Relaxed structures from a DFT study of CH3CH2CH2 adsorbed on Si-terminated IrSi(011) (axes b < a < c)

They can include metastable forms and reference structures, such as a clean host or a free molecule. Learned potentials proposed many of the starting structures, and made any amorphous part.

A slab (C3H7Ir48Si48), relaxed in rev-vdW-DF2 with the first 48 atoms held:
106
Lattice="13.176 0 0 -5.5698 11.9409 0 0 0 25" pbc="T T F"
Si 6.923 2.416 6
Si -0.296 2.818 6
Si 2.237 5.401 6
Si 8.194 5.803 6
Si -2.449 8.386 6
Si 3.507 8.788 6
Si 6.04 11.371 6
Si -1.179 11.774 6
Ir 0.398 0.6 6.788
Ir 4.62 2.107 6.788
Ir 8.888 3.585 6.788
Ir -0.066 5.092 6.788
Ir 4.201 6.571 6.788
Ir 8.423 8.078 6.788
Ir -0.485 9.556 6.788
Ir 3.737 11.063 6.788
Ir 6.696 0.194 7.05
Ir 10.963 1.672 7.05
Ir 2.009 3.179 7.05
Ir 6.277 4.657 7.05
Ir -2.677 6.164 7.05
Ir 1.59 7.643 7.05
Ir 5.812 9.15 7.05
Ir -3.096 10.628 7.05
Si 2.703 0.961 7.837
Si 8.66 1.364 7.837
Si 11.193 3.947 7.837
Si 3.973 4.349 7.837
Si 6.506 6.932 7.837
Si -0.713 7.334 7.837
Si 1.82 9.917 7.837
Si 7.777 10.319 7.837
Si 12.434 0.724 8.916
Si 5.215 1.126 8.916
Si 7.747 3.709 8.916
Si 0.528 4.111 8.916
Si 3.061 6.694 8.916
Si 9.018 7.096 8.916
Si -1.625 9.68 8.916
Si 4.331 10.082 8.916
Ir 10.131 0.415 9.704
Ir 1.222 1.894 9.704
Ir 5.444 3.401 9.704
Ir 9.712 4.879 9.704
Ir 0.758 6.386 9.704
Ir 5.025 7.864 9.704
Ir -3.929 9.371 9.704
Ir 0.339 10.849 9.704
Ir 7.522 1.505 9.89
Ir -1.378 2.978 9.914
Ir 2.838 4.49 9.911
Ir 7.114 5.962 9.913
Ir -1.853 7.469 9.906
Ir 2.428 8.939 9.901
Ir 6.64 10.461 9.91
Ir -2.255 11.932 9.907
Si 3.517 2.27 10.736
Si 9.503 2.648 10.747
Si 4.823 5.634 10.745
Si 7.315 8.243 10.743
Si 0.134 8.628 10.729
Si 2.628 11.225 10.722
Si -4.553 11.61 10.738
Si -1.171 5.255 10.752
Si 0.106 2.153 11.885
Si 6.148 2.512 11.875
Si 8.606 5.135 11.887
Si 1.459 5.49 11.887
Si 3.913 8.108 11.874
Si -3.235 8.464 11.878
Si -0.728 11.067 11.931
Si 5.251 11.458 11.889
Ir 6.865 0.298 12.519
Ir 1.597 7.837 12.545
Ir 10.978 1.846 12.602
Ir 2.173 3.273 12.58
Ir 6.301 4.842 12.604
Ir -2.513 6.257 12.595
Ir 5.967 9.247 12.581
Ir -3.071 10.809 12.569
Ir 4.212 1.339 12.791
Ir 8.38 2.89 12.81
Ir -0.472 4.342 12.817
Ir 3.694 5.874 12.806
Ir 8.006 7.325 12.808
Ir -1.003 8.847 12.755
Ir 3.29 10.281 12.764
Ir 7.497 11.845 12.802
Si 9.073 0.629 13.409
Si 1.877 1.058 13.397
Si 4.421 3.624 13.413
Si 10.361 4.044 13.409
Si -0.257 6.636 13.429
Si 5.67 7.037 13.415
Si 8.223 9.61 13.407
Si 0.98 10.011 13.654
H 3.545 9.736 15.298
C 0.747 10.18 15.536
H -0.165 10.791 15.659
H 0.505 9.169 15.912
H 2.171 11.77 15.91
C 3.155 9.884 16.326
C 1.918 10.776 16.323
H 2.925 8.884 16.728
H 3.971 10.319 16.922
H 1.594 10.959 17.362

A slab (C3H7Ir48Si48), relaxed in rev-vdW-DF2 with the first 48 atoms held:
106
Lattice="13.176 0 0 -5.5698 11.9409 0 0 0 25" pbc="T T F"
Si 6.923 2.416 6
Si -0.296 2.818 6
Si 2.237 5.401 6
Si 8.194 5.803 6
Si -2.449 8.386 6
Si 3.507 8.788 6
Si 6.04 11.371 6
Si -1.179 11.774 6
Ir 0.398 0.6 6.788
Ir 4.62 2.107 6.788
Ir 8.888 3.585 6.788
Ir -0.066 5.092 6.788
Ir 4.201 6.571 6.788
Ir 8.423 8.078 6.788
Ir -0.485 9.556 6.788
Ir 3.737 11.063 6.788
Ir 6.696 0.194 7.05
Ir 10.963 1.672 7.05
Ir 2.009 3.179 7.05
Ir 6.277 4.657 7.05
Ir -2.677 6.164 7.05
Ir 1.59 7.643 7.05
Ir 5.812 9.15 7.05
Ir -3.096 10.628 7.05
Si 2.703 0.961 7.837
Si 8.66 1.364 7.837
Si 11.193 3.947 7.837
Si 3.973 4.349 7.837
Si 6.506 6.932 7.837
Si -0.713 7.334 7.837
Si 1.82 9.917 7.837
Si 7.777 10.319 7.837
Si 12.434 0.724 8.916
Si 5.215 1.126 8.916
Si 7.747 3.709 8.916
Si 0.528 4.111 8.916
Si 3.061 6.694 8.916
Si 9.018 7.096 8.916
Si -1.625 9.68 8.916
Si 4.331 10.082 8.916
Ir 10.131 0.415 9.704
Ir 1.222 1.894 9.704
Ir 5.444 3.401 9.704
Ir 9.712 4.879 9.704
Ir 0.758 6.386 9.704
Ir 5.025 7.864 9.704
Ir -3.929 9.371 9.704
Ir 0.339 10.849 9.704
Ir 7.52 1.499 9.906
Ir -1.373 2.972 9.904
Ir 2.837 4.49 9.911
Ir 7.119 5.962 9.907
Ir -1.851 7.476 9.89
Ir 2.425 8.948 9.914
Ir 6.641 10.46 9.911
Ir -2.258 11.932 9.913
Si 3.512 2.272 10.744
Si 9.506 2.658 10.726
Si -1.18 5.26 10.719
Si 4.82 5.639 10.737
Si 7.32 8.24 10.736
Si 0.131 8.618 10.748
Si -4.549 11.602 10.745
Si 2.633 11.225 10.753
Si 0.112 2.131 11.874
Si 6.139 2.491 11.879
Si 8.647 5.093 11.933
Si 1.45 5.486 11.888
Si 3.909 8.122 11.885
Si -3.224 8.481 11.875
Si -0.767 11.1 11.888
Si 5.263 11.457 11.887
Ir 10.969 1.864 12.539
Ir -2.508 6.267 12.524
Ir 6.859 0.283 12.594
Ir 2.163 3.274 12.583
Ir 6.302 4.836 12.568
Ir 1.606 7.813 12.601
Ir 5.976 9.24 12.581
Ir -3.071 10.809 12.605
Ir 4.203 1.352 12.807
Ir 8.37 2.872 12.752
Ir -0.512 4.305 12.751
Ir 3.695 5.872 12.801
Ir 8.016 7.307 12.79
Ir -0.991 8.854 12.811
Ir 3.332 10.31 12.819
Ir 7.499 11.839 12.805
Si 9.114 0.664 13.427
Si 1.868 1.064 13.416
Si 4.42 3.637 13.406
Si -0.295 6.588 13.414
Si 5.681 7.026 13.397
Si 8.225 9.591 13.414
Si 0.988 10.011 13.41
Si 10.363 4.039 13.652
H 12.087 2.144 15.385
C 10.168 4.236 15.537
H 9.168 4.686 15.678
H -2.271 4.993 15.859
H 9.635 2.177 15.982
C 11.748 2.423 16.397
C 10.317 2.957 16.369
H -0.732 3.185 16.782
H 11.832 1.531 17.035
H 9.98 3.162 17.4

A slab (C3H7Ir48Si48), relaxed in rev-vdW-DF2 with the first 48 atoms held:
106
Lattice="13.176 0 0 -5.5698 11.9409 0 0 0 25" pbc="T T F"
Si 6.923 2.416 6
Si -0.296 2.818 6
Si 2.237 5.401 6
Si 8.194 5.803 6
Si -2.449 8.386 6
Si 3.507 8.788 6
Si 6.04 11.371 6
Si -1.179 11.774 6
Ir 0.398 0.6 6.788
Ir 4.62 2.107 6.788
Ir 8.888 3.585 6.788
Ir -0.066 5.092 6.788
Ir 4.201 6.571 6.788
Ir 8.423 8.078 6.788
Ir -0.485 9.556 6.788
Ir 3.737 11.063 6.788
Ir 6.696 0.194 7.05
Ir 10.963 1.672 7.05
Ir 2.009 3.179 7.05
Ir 6.277 4.657 7.05
Ir -2.677 6.164 7.05
Ir 1.59 7.643 7.05
Ir 5.812 9.15 7.05
Ir -3.096 10.628 7.05
Si 2.703 0.961 7.837
Si 8.66 1.364 7.837
Si 11.193 3.947 7.837
Si 3.973 4.349 7.837
Si 6.506 6.932 7.837
Si -0.713 7.334 7.837
Si 1.82 9.917 7.837
Si 7.777 10.319 7.837
Si 12.434 0.724 8.916
Si 5.215 1.126 8.916
Si 7.747 3.709 8.916
Si 0.528 4.111 8.916
Si 3.061 6.694 8.916
Si 9.018 7.096 8.916
Si -1.625 9.68 8.916
Si 4.331 10.082 8.916
Ir 10.131 0.415 9.704
Ir 1.222 1.894 9.704
Ir 5.444 3.401 9.704
Ir 9.712 4.879 9.704
Ir 0.758 6.386 9.704
Ir 5.025 7.864 9.704
Ir -3.929 9.371 9.704
Ir 0.339 10.849 9.704
Ir 7.523 1.504 9.913
Ir -1.375 2.976 9.91
Ir 2.839 4.488 9.914
Ir 7.109 5.955 9.905
Ir -1.851 7.479 9.904
Ir 2.426 8.948 9.911
Ir 6.635 10.458 9.905
Ir -2.257 11.931 9.891
Si 3.51 2.269 10.748
Si 9.504 2.652 10.743
Si -1.171 5.259 10.735
Si 4.815 5.638 10.75
Si 7.324 8.243 10.736
Si 0.129 8.624 10.736
Si 2.624 11.23 10.745
Si -4.55 11.603 10.719
Si 0.114 2.14 11.888
Si 6.139 2.507 11.887
Si 8.592 5.129 11.878
Si 1.461 5.484 11.884
Si 3.912 8.123 11.884
Si -3.281 8.499 11.929
Si -0.767 11.112 11.876
Si 5.247 11.449 11.875
Ir -3.075 10.827 12.524
Ir 6.849 0.295 12.604
Ir 10.982 1.853 12.579
Ir 2.157 3.267 12.602
Ir 6.288 4.848 12.594
Ir -2.522 6.262 12.559
Ir 1.603 7.83 12.581
Ir 5.984 9.237 12.554
Ir 4.2 1.355 12.811
Ir 8.378 2.892 12.807
Ir -0.484 4.337 12.799
Ir 3.687 5.883 12.814
Ir 8.002 7.316 12.771
Ir -1.012 8.861 12.79
Ir 3.315 10.31 12.807
Ir 7.48 11.806 12.751
Si 9.105 0.652 13.414
Si 1.852 1.026 13.412
Si 4.41 3.637 13.411
Si 10.36 4.051 13.402
Si -0.278 6.625 13.398
Si 5.669 7.051 13.42
Si 0.97 10.016 13.413
Si 8.21 9.607 13.657
H 8.389 6.808 15.136
C 8.434 9.608 15.55
H -3.653 9.589 15.735
H 8.084 10.608 15.865
H 6.667 8.447 16.041
C 8.388 7.139 16.197
C 7.729 8.505 16.345
H 9.443 7.167 16.513
H 7.866 6.365 16.778
H 7.718 8.787 17.412

A slab (C3H7Ir48Si48), relaxed in rev-vdW-DF2 with the first 48 atoms held:
106
Lattice="13.176 0 0 -5.5698 11.9409 0 0 0 25" pbc="T T F"
Si 6.923 2.416 6
Si -0.296 2.818 6
Si 2.237 5.401 6
Si 8.194 5.803 6
Si -2.449 8.386 6
Si 3.507 8.788 6
Si 6.04 11.371 6
Si -1.179 11.774 6
Ir 0.398 0.6 6.788
Ir 4.62 2.107 6.788
Ir 8.888 3.585 6.788
Ir -0.066 5.092 6.788
Ir 4.201 6.571 6.788
Ir 8.423 8.078 6.788
Ir -0.485 9.556 6.788
Ir 3.737 11.063 6.788
Ir 6.696 0.194 7.05
Ir 10.963 1.672 7.05
Ir 2.009 3.179 7.05
Ir 6.277 4.657 7.05
Ir -2.677 6.164 7.05
Ir 1.59 7.643 7.05
Ir 5.812 9.15 7.05
Ir -3.096 10.628 7.05
Si 2.703 0.961 7.837
Si 8.66 1.364 7.837
Si 11.193 3.947 7.837
Si 3.973 4.349 7.837
Si 6.506 6.932 7.837
Si -0.713 7.334 7.837
Si 1.82 9.917 7.837
Si 7.777 10.319 7.837
Si 12.434 0.724 8.916
Si 5.215 1.126 8.916
Si 7.747 3.709 8.916
Si 0.528 4.111 8.916
Si 3.061 6.694 8.916
Si 9.018 7.096 8.916
Si -1.625 9.68 8.916
Si 4.331 10.082 8.916
Ir 10.131 0.415 9.704
Ir 1.222 1.894 9.704
Ir 5.444 3.401 9.704
Ir 9.712 4.879 9.704
Ir 0.758 6.386 9.704
Ir 5.025 7.864 9.704
Ir -3.929 9.371 9.704
Ir 0.339 10.849 9.704
Ir 7.522 1.509 9.903
Ir -1.377 2.977 9.911
Ir 2.831 4.487 9.905
Ir 7.117 5.96 9.889
Ir -1.85 7.475 9.913
Ir 2.428 8.946 9.909
Ir 6.642 10.458 9.914
Ir -2.264 11.925 9.905
Si 3.519 2.272 10.739
Si 9.5 2.654 10.738
Si -1.18 5.26 10.745
Si 4.822 5.633 10.717
Si 7.313 8.239 10.748
Si 0.131 8.623 10.742
Si 2.634 11.229 10.733
Si -4.558 11.609 10.751
Si 0.111 2.154 11.885
Si 6.09 2.528 11.929
Si 8.609 5.143 11.875
Si 1.443 5.478 11.875
Si 3.919 8.11 11.888
Si -3.233 8.479 11.887
Si -0.783 11.102 11.879
Si 5.266 11.455 11.884
Ir 6.3 4.856 12.516
Ir 6.852 0.291 12.552
Ir 10.976 1.861 12.581
Ir 2.179 3.269 12.557
Ir -2.523 6.267 12.605
Ir 1.611 7.822 12.577
Ir 5.961 9.237 12.602
Ir -3.084 10.819 12.597
Ir 4.198 1.349 12.776
Ir 8.359 2.891 12.795
Ir -0.489 4.34 12.807
Ir 3.676 5.832 12.752
Ir 8.004 7.325 12.812
Ir -0.993 8.863 12.807
Ir 3.319 10.307 12.799
Ir 7.492 11.855 12.815
Si 9.096 0.655 13.396
Si 1.868 1.082 13.426
Si 10.343 4.047 13.415
Si -0.268 6.623 13.412
Si 5.656 6.995 13.41
Si 8.213 9.607 13.411
Si 0.988 10.021 13.399
Si 4.413 3.643 13.66
H 4.797 0.82 15.13
H 6.583 2.595 15.479
C 4.664 3.619 15.549
H 4.985 4.641 15.811
H 3.667 3.469 16.002
C 5.093 1.169 16.142
C 5.66 2.583 16.09
H 5.832 0.447 16.523
H 4.196 1.12 16.779
H 5.968 2.884 17.106
